Relaxed structures from a DFT study of Ga on As's site at the As core of the 90° Shockley partial in GaAs (F-43m)

They can include metastable forms and reference structures, such as a clean host or a free molecule. Learned potentials proposed many of the starting structures, and made any amorphous part.

The defect in the dipole's cell (As287Ga289, charge -3, net moment 1 μB), relaxed in r2SCAN:
576
Lattice="19.6274 -19.6999 0.0151 21.968 19.6999 -0.0305 0 0 16.0337" pbc="T T T"
As 20.431 -16.829 0.026
Ga 22.718 -16 0.02
As 15.672 -13.542 0.018
As 22.621 -13.542 0.012
Ga 17.989 -12.719 0.017
As 17.965 -10.254 0.012
As 10.981 -10.247 0.024
Ga 20.284 -9.438 0.007
As 20.322 -6.978 0.006
Ga 22.64 -6.153 0
Ga 29.502 -6.196 0.01
Ga 8.596 -6.113 0.021
Ga 15.701 -6.138 0.002
As 29.59 -3.767 -0.002
As 36.213 -3.773 -0.003
As 8.504 -3.656 0.022
As 22.764 -3.694 -0.004
Ga 3.812 -2.867 0.026
Ga 18.188 -2.867 0
As 18.53 -0.423 0
As 35.422 2.798 0.01
As 21.146 2.871 -0.006
As 14.363 3.003 -0.01
Ga 30.626 3.624 0.044
Ga 23.484 3.702 -0.01
Ga 37.723 3.687 0
Ga 16.645 3.755 -0.003
As 30.602 6.117 0.017
As 16.714 6.189 0.001
As 23.589 6.16 -0.005
Ga 19.008 6.998 -0.004
Ga 25.924 6.971 -0.001
Ga 32.941 6.957 0.003
As 19.023 9.442 0.001
As 25.951 9.435 -0.002
Ga 14.432 10.223 0.019
Ga 21.322 10.266 -0.004
Ga 28.276 10.265 0.008
As 21.281 12.717 -0.002
As 28.247 12.73 -0.004
Ga 16.678 13.494 -0.008
Ga 23.583 13.542 -0.005
As 23.479 15.995 -0.007
Ga 18.837 16.804 -0.011
Ga 31.881 -2.904 0.142
As 3.474 -0.415 0.099
Ga 1.137 0.413 0.054
Ga 7.913 0.4 0.062
As 14.399 12.652 0.056
Ga 13.889 0.622 0.271
Ga 32.441 -0.617 0.693
Ga 11.646 0.613 1.305
As 34.72 -0.582 1.825
Ga 12.178 -6.047 1.946
As 12.241 -3.564 1.854
Ga 24.334 0.417 1.925
As 10.972 2.934 1.896
Ga 8.704 7.015 1.945
As 16.97 -16.829 2.024
Ga 19.269 -15.997 2.027
As 19.163 -13.54 2.019
As 26.046 -13.506 1.99
Ga 14.461 -12.751 2.021
Ga 21.467 -12.721 2.014
As 14.464 -10.263 2.013
As 21.435 -10.264 2.009
As 28.307 -10.257 1.985
Ga 30.618 -9.496 1.997
Ga 9.819 -9.386 2.032
Ga 16.796 -9.435 2.017
Ga 23.736 -9.435 2.006
As 30.611 -7.077 2
As 16.837 -6.965 2.02
As 23.765 -6.985 2.003
As 9.829 -6.892 2.02
Ga 19.174 -6.153 2.011
Ga 26.072 -6.173 1.992
As 5.029 -3.669 2.036
As 19.303 -3.693 2.014
As 26.168 -3.722 1.987
Ga 35.102 -2.975 2.026
Ga 21.642 -2.859 1.996
Ga 28.477 -2.921 1.974
Ga 14.683 -2.806 1.98
As 28.765 -0.47 1.95
As 21.97 -0.412 1.981
Ga 17.501 0.413 2.03
Ga 39.265 0.41 1.999
As 4.24 2.871 2.009
As 17.72 2.87 2.002
As 24.647 2.867 1.981
Ga 34.122 3.547 2.01
Ga 20.025 3.7 2.001
Ga 27.032 3.654 1.986
Ga 6.492 3.754 1.965
Ga 13.215 3.824 1.968
As 27.097 6.132 1.995
As 34.101 6.066 1.999
As 13.273 6.241 1.998
As 20.131 6.156 2.001
Ga 29.445 6.949 2.03
Ga 15.578 6.991 2.006
Ga 22.443 6.985 2.001
As 15.582 9.422 2.019
As 22.475 9.443 2.003
As 29.463 9.44 2.011
Ga 17.87 10.254 2.007
Ga 24.791 10.269 2.002
As 17.825 12.696 2.008
As 24.763 12.731 2.002
Ga 20.109 13.53 2.002
Ga 27.08 13.571 2.006
As 19.999 15.979 1.996
Ga 22.277 16.815 1.993
As 21.966 19.272 2.002
Ga 32.897 -6.271 2.11
Ga 7.348 -2.79 2.071
As 15.211 -0.397 2.06
Ga 4.664 0.424 2.082
As 31.692 2.775 2.108
As 32.849 -3.865 2.174
As 7.046 -0.336 2.211
Ga 31.082 0.315 2.381
As 11.758 -0.358 3.634
Ga 11.192 -2.747 3.916
Ga 27.636 0.384 3.905
Ga 35.713 0.366 3.881
Ga 9.86 3.804 3.926
As 9.848 6.234 3.94
As 20.434 -16.828 4.029
Ga 22.723 -15.999 4.029
As 15.67 -13.551 4.021
As 22.615 -13.547 4.018
Ga 17.988 -12.727 4.02
Ga 24.906 -12.723 4.009
As 10.981 -10.26 4.029
As 17.966 -10.264 4.016
As 24.863 -10.277 4.007
Ga 27.159 -9.474 3.994
Ga 13.302 -9.389 4.009
Ga 20.283 -9.445 4.013
As 20.321 -6.987 4.01
As 27.156 -7.045 3.998
As 13.322 -6.897 3.986
Ga 29.467 -6.319 3.997
Ga 22.635 -6.157 4.004
Ga 15.678 -6.109 4.022
Ga 8.674 -6 4.032
As 29.452 -3.911 3.978
As 36.224 -3.765 4.044
As 22.753 -3.703 3.998
As 15.776 -3.642 4.031
As 8.703 -3.492 4.037
Ga 3.782 -2.876 4.027
Ga 25.071 -2.881 3.985
Ga 18.16 -2.849 4.016
As 3.449 -0.421 4.028
As 25.327 -0.429 3.977
As 38.107 -0.43 3.97
Ga 1.125 0.414 4.014
Ga 14.056 0.399 4.047
Ga 20.871 0.418 4.018
As 28.158 2.818 4.016
As 35.409 2.831 3.996
As 14.288 2.872 3.956
As 21.16 2.87 4
As 7.577 2.998 3.994
Ga 16.584 3.687 4
Ga 23.498 3.696 3.99
Ga 37.73 3.682 3.989
As 16.684 6.141 4.009
As 23.603 6.16 3.998
Ga 32.942 6.94 4.007
Ga 12.139 7.022 4
Ga 18.984 6.968 4.005
Ga 25.938 6.981 3.997
As 12.131 9.444 4.004
As 19.01 9.42 4.008
As 25.974 9.454 4.001
Ga 14.443 10.2 4.035
Ga 21.309 10.254 4.006
Ga 28.304 10.304 4.009
As 21.269 12.707 4.005
As 28.308 12.789 4.003
Ga 16.683 13.497 4.026
Ga 23.57 13.533 4.002
As 23.456 15.986 3.998
Ga 18.839 16.817 4.001
As 18.521 -0.407 4.074
Ga 30.586 3.623 4.092
As 30.592 6.115 4.066
As 14.423 12.617 4.069
Ga 31.677 -3.033 4.171
Ga 8.08 0.611 4.296
As 31.101 -0.635 4.679
Ga 10.316 0.605 5.331
As 28.83 -0.631 5.774
As 10.945 2.927 5.908
As 16.952 -16.831 6.03
Ga 19.258 -16.005 6.032
As 19.155 -13.546 6.028
As 26.044 -13.504 6.027
Ga 14.499 -12.714 6.025
Ga 21.461 -12.729 6.024
As 21.426 -10.272 6.02
As 28.308 -10.26 5.998
As 14.48 -10.24 6.01
Ga 30.611 -9.474 6.022
Ga 9.82 -9.394 6.034
Ga 16.809 -9.429 6.019
Ga 23.727 -9.447 6.009
As 30.6 -7.052 6.026
As 16.85 -6.967 6.012
As 23.748 -6.999 6.01
As 9.829 -6.9 6.033
Ga 19.183 -6.155 6.013
Ga 26.055 -6.206 6.004
Ga 12.174 -6.051 6.011
As 26.113 -3.764 6.001
As 5.002 -3.696 6.02
As 19.312 -3.7 6.008
As 12.229 -3.563 6.008
Ga 28.415 -3.034 5.969
Ga 21.649 -2.868 6.006
Ga 35.056 -2.915 6.025
Ga 7.307 -2.809 6.019
As 34.764 -0.456 5.962
As 21.974 -0.42 6.018
Ga 24.293 0.43 5.999
Ga 39.256 0.408 5.971
As 4.233 2.876 6.02
As 17.699 2.864 6.009
As 24.625 2.876 6.005
Ga 13.236 3.719 5.97
Ga 20.019 3.686 6.001
Ga 26.993 3.687 5.991
Ga 34.234 3.663 6.034
Ga 6.496 3.756 6.022
As 20.127 6.147 6.006
As 34.15 6.139 6.013
As 13.261 6.166 5.989
As 27.083 6.156 6.011
Ga 8.709 7.005 5.961
Ga 15.56 6.964 6.016
Ga 22.441 6.973 6.001
Ga 29.428 6.978 6.044
As 15.577 9.401 6.036
As 22.472 9.432 6.006
As 29.456 9.458 6.024
Ga 17.868 10.235 6.015
Ga 24.788 10.255 6.004
As 17.834 12.678 6.021
As 24.753 12.715 6.002
Ga 20.113 13.533 6.01
Ga 27.066 13.551 5.999
As 20.006 15.986 6.005
Ga 22.285 16.824 6.004
As 21.989 19.284 5.994
Ga 32.898 -6.271 6.072
As 32.845 -3.849 6.13
Ga 14.64 -2.779 6.058
As 6.758 -0.399 6.098
Ga 4.477 0.413 6.063
Ga 17.325 0.419 6.07
As 31.899 2.82 6.106
As 14.931 -0.329 6.198
Ga 32.464 0.405 6.383
As 10.205 -0.384 7.638
Ga 10.816 -2.772 7.915
As 25.485 -0.425 7.941
Ga 27.887 0.399 7.887
Ga 9.874 3.776 7.927
As 20.429 -16.829 8.038
Ga 22.716 -16.001 8.034
As 15.672 -13.542 8.035
As 22.619 -13.543 8.028
Ga 17.99 -12.719 8.035
Ga 24.9 -12.684 8.018
As 10.98 -10.258 8.042
As 17.964 -10.255 8.029
As 24.871 -10.243 8.016
Ga 13.311 -9.421 8.019
Ga 20.283 -9.439 8.025
Ga 27.175 -9.445 8.002
As 20.319 -6.979 8.024
As 27.186 -7.006 8.011
As 13.352 -6.944 7.994
Ga 22.637 -6.155 8.018
Ga 29.489 -6.218 8.027
Ga 8.596 -6.112 8.037
Ga 15.7 -6.141 8.019
As 29.521 -3.782 8.011
As 36.204 -3.76 8.024
As 8.505 -3.656 8.038
As 15.829 -3.684 8.013
As 22.757 -3.696 8.016
Ga 3.812 -2.865 8.039
Ga 18.189 -2.869 8.018
Ga 25.081 -2.867 8.005
As 18.53 -0.425 8.018
As 38.204 -0.434 7.996
Ga 35.863 0.34 7.998
Ga 20.851 0.42 8.003
As 28.19 2.845 7.974
As 35.434 2.808 8.029
As 7.632 2.881 8.002
As 21.144 2.869 8.011
As 14.363 3.002 8.007
Ga 23.481 3.702 8.006
Ga 37.738 3.69 8.018
Ga 16.647 3.75 8.014
As 30.602 6.099 8.037
As 9.843 6.209 7.961
As 16.717 6.183 8.018
As 23.586 6.159 8.012
Ga 32.943 6.942 8.022
Ga 12.142 6.989 7.99
Ga 19.01 6.994 8.013
Ga 25.92 6.971 8.015
As 12.135 9.417 7.998
As 19.027 9.439 8.019
As 25.95 9.436 8.015
Ga 14.431 10.223 8.035
Ga 21.324 10.265 8.011
Ga 28.273 10.271 8.025
As 21.284 12.717 8.011
As 28.246 12.735 8.013
Ga 16.675 13.501 8.014
Ga 23.585 13.542 8.009
As 23.48 15.996 8.005
Ga 18.834 16.807 8.007
As 3.466 -0.414 8.105
Ga 1.125 0.412 8.053
Ga 7.915 0.4 8.077
Ga 30.607 3.6 8.074
As 14.397 12.658 8.072
Ga 31.813 -3.002 8.168
Ga 13.889 0.621 8.287
As 32.291 -0.652 8.572
Ga 11.646 0.613 9.321
As 12.241 -3.565 9.871
As 34.693 -0.519 9.945
As 10.972 2.934 9.913
As 16.975 -16.828 10.044
Ga 19.272 -15.996 10.043
As 19.166 -13.539 10.036
As 26.047 -13.505 10.007
Ga 14.463 -12.757 10.042
Ga 21.469 -12.72 10.031
As 14.463 -10.267 10.031
As 21.436 -10.263 10.026
As 28.309 -10.254 10.003
Ga 30.621 -9.494 10.014
Ga 9.819 -9.388 10.047
Ga 16.795 -9.437 10.035
Ga 23.737 -9.435 10.024
As 30.612 -7.072 10.017
As 16.837 -6.967 10.038
As 23.764 -6.984 10.021
As 9.829 -6.894 10.036
Ga 19.173 -6.154 10.03
Ga 26.072 -6.175 10.015
Ga 12.177 -6.048 9.963
As 19.302 -3.694 10.034
As 26.16 -3.722 10.011
Ga 21.641 -2.86 10.018
Ga 28.469 -2.933 10.018
Ga 35.106 -2.919 10.044
Ga 14.683 -2.807 9.997
As 28.749 -0.477 9.964
As 21.966 -0.412 10.004
Ga 17.5 0.411 10.049
Ga 24.327 0.419 9.954
Ga 39.284 0.413 10.009
As 4.239 2.872 10.023
As 17.72 2.868 10.02
As 24.641 2.869 10
Ga 34.164 3.533 10.045
Ga 20.025 3.699 10.019
Ga 27.024 3.658 10.008
Ga 6.492 3.755 9.981
Ga 13.215 3.824 9.984
As 27.094 6.135 10.011
As 34.1 6.055 10.021
As 13.274 6.241 10.015
As 20.132 6.155 10.019
Ga 8.705 7.017 9.962
Ga 15.579 6.988 10.02
Ga 22.442 6.985 10.018
Ga 29.441 6.954 10.041
As 15.585 9.419 10.03
As 22.475 9.444 10.018
As 29.461 9.443 10.023
Ga 17.872 10.253 10.021
Ga 24.791 10.271 10.018
As 17.829 12.696 10.021
As 24.763 12.732 10.017
Ga 20.114 13.529 10.015
Ga 27.079 13.574 10.022
As 20.004 15.977 10.008
Ga 22.282 16.814 10.005
As 21.979 19.272 10.009
Ga 32.893 -6.252 10.115
As 5.029 -3.666 10.05
Ga 7.348 -2.789 10.086
As 15.21 -0.398 10.078
Ga 4.662 0.424 10.091
As 31.71 2.746 10.122
As 32.857 -3.828 10.196
As 7.044 -0.335 10.224
Ga 31.033 0.341 10.389
As 11.756 -0.358 11.651
Ga 11.191 -2.747 11.932
Ga 27.655 0.389 11.94
Ga 35.833 0.372 11.947
Ga 9.859 3.805 11.943
As 20.436 -16.827 12.046
Ga 22.725 -15.998 12.045
As 15.678 -13.545 12.042
As 22.617 -13.546 12.035
Ga 17.994 -12.722 12.038
Ga 24.908 -12.72 12.026
As 10.981 -10.259 12.045
As 17.969 -10.26 12.034
As 24.867 -10.274 12.024
Ga 27.163 -9.47 12.012
Ga 13.302 -9.388 12.026
Ga 20.286 -9.442 12.03
As 20.325 -6.984 12.028
As 27.164 -7.039 12.018
As 13.322 -6.896 12.003
Ga 29.477 -6.313 12.021
Ga 22.638 -6.154 12.023
Ga 15.678 -6.109 12.04
Ga 8.674 -5.999 12.047
As 29.478 -3.903 12.005
As 36.233 -3.753 12.046
As 22.758 -3.699 12.019
As 15.775 -3.642 12.048
Ga 3.784 -2.876 12.042
Ga 25.078 -2.877 12.015
Ga 18.158 -2.849 12.035
As 3.457 -0.42 12.04
As 25.344 -0.424 11.996
As 38.2 -0.431 12.007
Ga 1.137 0.416 12.024
Ga 20.868 0.42 12.039
As 28.16 2.824 12.031
As 35.432 2.83 12.04
As 14.287 2.872 11.973
As 21.158 2.871 12.019
As 7.576 2.999 12.01
Ga 16.583 3.687 12.017
Ga 23.496 3.698 12.01
Ga 37.742 3.689 12.014
As 16.684 6.141 12.025
As 9.849 6.235 11.957
As 23.602 6.162 12.015
Ga 32.944 6.941 12.027
Ga 12.14 7.024 12.016
Ga 18.984 6.968 12.021
Ga 25.937 6.983 12.015
As 12.133 9.446 12.021
As 19.011 9.419 12.022
As 25.973 9.456 12.017
Ga 14.444 10.205 12.038
Ga 21.31 10.253 12.022
Ga 28.304 10.305 12.024
As 21.271 12.706 12.02
As 28.307 12.791 12.018
Ga 16.688 13.508 12.032
Ga 23.571 13.533 12.018
As 23.458 15.986 12.012
Ga 18.858 16.815 12.017
As 8.701 -3.491 12.052
As 18.518 -0.406 12.093
Ga 14.054 0.399 12.064
Ga 30.59 3.628 12.11
As 30.592 6.116 12.063
As 14.427 12.624 12.066
Ga 31.703 -3.02 12.222
Ga 8.076 0.611 12.312
As 31.233 -0.606 12.726
Ga 10.313 0.604 13.347
As 28.907 -0.623 13.769
As 10.944 2.927 13.924
As 19.16 -13.542 14.046
As 26.044 -13.504 14.044
Ga 14.502 -12.706 14.043
Ga 21.465 -12.725 14.042
As 21.43 -10.267 14.037
As 28.309 -10.26 14.015
As 14.483 -10.233 14.027
Ga 30.611 -9.472 14.04
Ga 9.819 -9.391 14.049
Ga 16.812 -9.425 14.036
Ga 23.732 -9.441 14.027
As 30.607 -7.052 14.046
As 16.852 -6.964 14.029
As 23.757 -6.992 14.027
As 9.828 -6.898 14.048
Ga 19.184 -6.153 14.031
Ga 26.066 -6.195 14.024
Ga 12.174 -6.05 14.027
As 26.143 -3.751 14.02
As 5.001 -3.697 14.038
As 19.313 -3.698 14.025
As 12.228 -3.562 14.024
Ga 28.457 -3.025 14.006
Ga 21.65 -2.866 14.025
Ga 35.066 -2.914 14.031
Ga 7.306 -2.81 14.036
As 34.791 -0.464 13.952
As 21.979 -0.419 14.033
Ga 24.301 0.431 14.017
Ga 39.326 0.416 13.999
As 4.232 2.876 14.038
As 17.698 2.866 14.026
As 24.628 2.878 14.021
Ga 13.235 3.72 13.987
Ga 20.018 3.689 14.019
Ga 26.997 3.688 14.013
Ga 6.496 3.756 14.04
As 20.126 6.149 14.024
As 13.26 6.167 14.005
As 27.085 6.156 14.025
As 34.154 6.152 14.033
Ga 8.709 7.005 13.979
Ga 15.558 6.969 14.03
Ga 22.441 6.975 14.02
As 15.575 9.408 14.047
As 22.471 9.434 14.024
As 29.457 9.457 14.034
Ga 17.867 10.237 14.027
Ga 24.787 10.256 14.022
As 17.834 12.679 14.029
As 24.752 12.715 14.02
Ga 20.115 13.53 14.027
Ga 27.066 13.55 14.017
As 20.014 15.98 14.024
Ga 22.292 16.821 14.022
As 22.037 19.283 14.018
As 16.961 -16.83 14.055
Ga 19.263 -16.001 14.052
Ga 32.91 -6.282 14.078
Ga 14.638 -2.778 14.075
As 6.756 -0.399 14.116
Ga 4.475 0.412 14.082
Ga 17.323 0.421 14.088
As 31.892 2.851 14.093
Ga 34.227 3.678 14.051
Ga 29.431 6.976 14.053
As 32.867 -3.879 14.155
As 14.929 -0.328 14.215
Ga 32.519 0.462 14.553
As 10.203 -0.384 15.655
Ga 10.815 -2.772 15.932
As 25.507 -0.423 15.948
Ga 27.923 0.4 15.899
Ga 9.874 3.775 15.944
Ga 24.901 -12.682 16.036
As 24.874 -10.241 16.033
Ga 13.312 -9.415 16.036
Ga 27.178 -9.439 16.019
As 27.198 -7 16.028
As 13.353 -6.939 16.01
As 15.829 -3.682 16.03
Ga 25.09 -2.863 16.017
As 38.245 -0.435 15.997
Ga 35.912 0.33 15.959
Ga 20.852 0.421 16.017
As 28.206 2.85 15.987
As 7.631 2.88 16.02
As 9.843 6.207 15.978
Ga 12.141 6.989 16.007
As 12.135 9.416 16.015
